Relaxed crystal structures

Pd8Ge2Si (C2/m), relaxed in r2SCAN:
{"group": "C2/m", "cell": {"a": 14.801, "b": 4.094, "c": 5.676, "beta": 107.96}, "sites": [["Pd", "4i", 0.0936, 0, 0.4399], ["Pd", "4i", 0.1605, 0, 0.9669], ["Pd", "4i", 0.2942, 0, 0.694], ["Pd", "4i", 0.4749, 0, 0.2179], ["Ge", "4i", 0.3212, 0, 0.2969], ["Si", "2a", 0, 0, 0]]}

Ba3Ge2Si2 (Immm), relaxed in r2SCAN:
{"group": "Immm", "cell": {"a": 4.19, "b": 5.093, "c": 19.273}, "sites": [["Ba", "2a", 0, 0, 0], ["Ba", "4j", 0.5, 0, 0.182], ["Ge", "4j", 0.5, 0, 0.3671], ["Si", "4i", 0, 0, 0.4373]]}

Ce4Ge5Si2 (P2/m), relaxed in r2SCAN:
{"group": "P2/m", "cell": {"a": 7.031, "b": 4.345, "c": 8.116, "beta": 90.31}, "sites": [["Ce", "2m", 0.2533, 0, 0.6201], ["Ce", "2m", 0.2661, 0, 0.1319], ["Ge", "1b", 0, 0.5, 0], ["Ge", "2n", 0.0633, 0.5, 0.3461], ["Ge", "2n", 0.3813, 0.5, 0.8766], ["Si", "2n", 0.4131, 0.5, 0.3752]]}

NdGeSi (Imma), relaxed in r2SCAN:
{"group": "Imma", "cell": {"a": 4.13, "b": 4.154, "c": 15.282}, "sites": [["Nd", "4e", 0, 0.25, 0.1211], ["Ge", "4e", 0, 0.25, 0.7005], ["Si", "4e", 0, 0.25, 0.5372]]}

Ce4Ge5Si2 (Cm), relaxed in r2SCAN:
{"group": "Cm", "cell": {"a": 14.888, "b": 4.209, "c": 8.433, "beta": 106.61}, "sites": [["Ce", "2a", 0, 0, 0], ["Ce", "2a", -0.0022, 0, 0.5197], ["Ce", "2a", 0.7466, 0, 0.6331], ["Ce", "2a", 0.7429, 0, 0.1316], ["Ge", "2a", 0.3382, 0, 0.4127], ["Ge", "2a", 0.3415, 0, 0.9502], ["Ge", "2a", 0.5591, 0, 0.2917], ["Ge", "2a", 0.1618, 0, 0.3446], ["Ge", "2a", 0.1641, 0, 0.8375], ["Si", "2a", 0.4102, 0, 0.7166], ["Si", "2a", 0.5757, 0, 0.7974]]}
